Relaxed crystal structures

Bi(TeO3)I (Pmn21), relaxed in HSE06:
{"group": "Pmn2_1", "cell": {"a": 6.32, "b": 9.143, "c": 5.619}, "sites": [["Bi", "2a", 0, -0.0414, 0], ["Te", "2a", 0, 0.2325, 0.4519], ["O", "4b", 0.2076, 0.1136, 0.3011], ["O", "2a", 0, 0.1401, 0.7447], ["I", "2a", 0, 0.6293, 0.1538]]}

Bi(TeO3)I (P21/c), relaxed in HSE06:
{"group": "P2_1/c", "cell": {"a": 9.647, "b": 7.194, "c": 8.085, "beta": 105.44}, "sites": [["Bi", "4e", 0.0971, 0.1162, 0.3341], ["Te", "4e", 0.2215, 0.6747, 0.51], ["I", "4e", 0.3542, 0.1653, 0.6541], ["O", "4e", 0.0709, 0.6454, 0.9762], ["O", "4e", 0.0997, 0.5011, 0.3747], ["O", "4e", 0.2022, 0.6152, 0.729]]}

BiTe2O5I (Amm2), relaxed in r2SCANh:
{"group": "Amm2", "cell": {"a": 9.121, "b": 6.024, "c": 6.677}, "sites": [["Bi", "2a", 0, 0, 0], ["Te", "4c", 0.2161, 0, 0.4452], ["O", "2a", 0, 0, 0.3333], ["O", "8f", 0.1633, 0.264, 0.1099], ["I", "2b", 0.5, 0, -0.2878]]}

BaPd(TeO3)2 (C2/m), relaxed in r2SCANh:
{"group": "C2/m", "cell": {"a": 8.29, "b": 5.515, "c": 8.016, "beta": 90.99}, "sites": [["Pd", "2a", 0, 0, 0], ["Ba", "2c", 0, 0, 0.5], ["Te", "4i", 0.6356, 0, 0.185], ["O", "4i", 0.6788, 0, 0.4093], ["O", "8j", -0.0178, 0.2458, 0.1847]]}

Bi2(TeO3)2IBr (P21/c), relaxed in HSE06:
{"group": "P2_1/c", "cell": {"a": 19.031, "b": 7.181, "c": 8.049, "beta": 107.67}, "sites": [["Bi", "4e", 0.307, 0.1186, 0.3638], ["Te", "4e", 0.3713, 0.6739, 0.5453], ["Br", "4e", 0.4254, 0.1771, 0.6801], ["O", "4e", 0.2948, 0.6441, 1.0063], ["O", "4e", 0.3086, 0.5016, 0.4021], ["O", "4e", 0.362, 0.6125, 0.7641], ["Bi", "4e", 0.2074, 0.8828, 0.6836], ["Te", "4e", 0.1433, 0.3252, 0.5024], ["I", "4e", 0.0751, 0.8356, 0.3505], ["O", "4e", 0.2205, 0.355, 0.0424], ["O", "4e", 0.206, 0.4989, 0.6436], ["O", "4e", 0.1532, 0.3849, 0.2833]]}

Te2O5 (P21), relaxed in r2SCANh:
{"group": "P2_1", "cell": {"a": 5.381, "b": 4.718, "c": 8.019, "beta": 103.83}, "sites": [["Te", "2a", 0.2443, 0, -0.0103], ["Te", "2a", 0.6381, 0.883, 0.3789], ["O", "2a", 0.5345, 0.2377, 0.0945], ["O", "2a", 1.0316, 0.2425, 0.0894], ["O", "2a", 0.3322, 0.8102, 0.207], ["O", "2a", 0.8307, 0.6771, 0.2229], ["O", "2a", 0.3799, 1.0362, 0.5133]]}

Bi4(TeO3)4ICl3 (P1), relaxed in HSE06:
{"group": "P1", "cell": {"a": 9.198, "b": 7.142, "c": 8.104, "alpha": 89.69, "beta": 108.75, "gamma": 92.97}, "sites": [["Bi", "1a", 0.1026, 0.118, 0.344], ["Bi", "1a", 0.8585, 0.6023, 0.1722], ["Bi", "1a", 0.901, 0.8681, 0.6604], ["Bi", "1a", 0.0473, 0.3743, 0.8557], ["Te", "1a", 0.2147, 0.6593, 0.5435], ["Te", "1a", 0.7422, 0.1186, 0.9792], ["Te", "1a", 0.7345, 0.2832, 0.4823], ["Te", "1a", 0.2195, 0.8111, 0.0368], ["I", "1a", 0.3772, 0.2404, 0.6763], ["Cl", "1a", 0.6287, 0.7308, 0.8778], ["Cl", "1a", 0.6622, 0.8139, 0.3484], ["Cl", "1a", 0.2903, 0.337, 0.1684], ["O", "1a", 0.0439, 0.6409, 0.9965], ["O", "1a", 0.9126, 0.1385, 0.5269], ["O", "1a", 0.8732, 0.3478, 0.0175], ["O", "1a", 0.0752, 0.8591, 0.4987], ["O", "1a", 0.0691, 0.4988, 0.3895], ["O", "1a", 0.8988, -0.0127, 0.1315], ["O", "1a", 0.8448, 0.4763, 0.6318], ["O", "1a", 0.1079, 0.9886, 0.8866], ["O", "1a", 0.1691, 0.6133, 0.7499], ["O", "1a", 0.7887, 0.0926, 0.7719], ["O", "1a", 0.7418, 0.3684, 0.2667], ["O", "1a", 0.2145, 0.8924, 0.2543]]}

SiTeCl2 (Cmcm), relaxed in HSE06:
{"group": "Cmcm", "cell": {"a": 3.84, "b": 14.252, "c": 11.641}, "sites": [["Si", "4c", 0, 0.9276, 0.25], ["Te", "4c", 0, 0.5398, 0.25], ["Cl", "8f", 0, 0.8416, 0.1097]]}
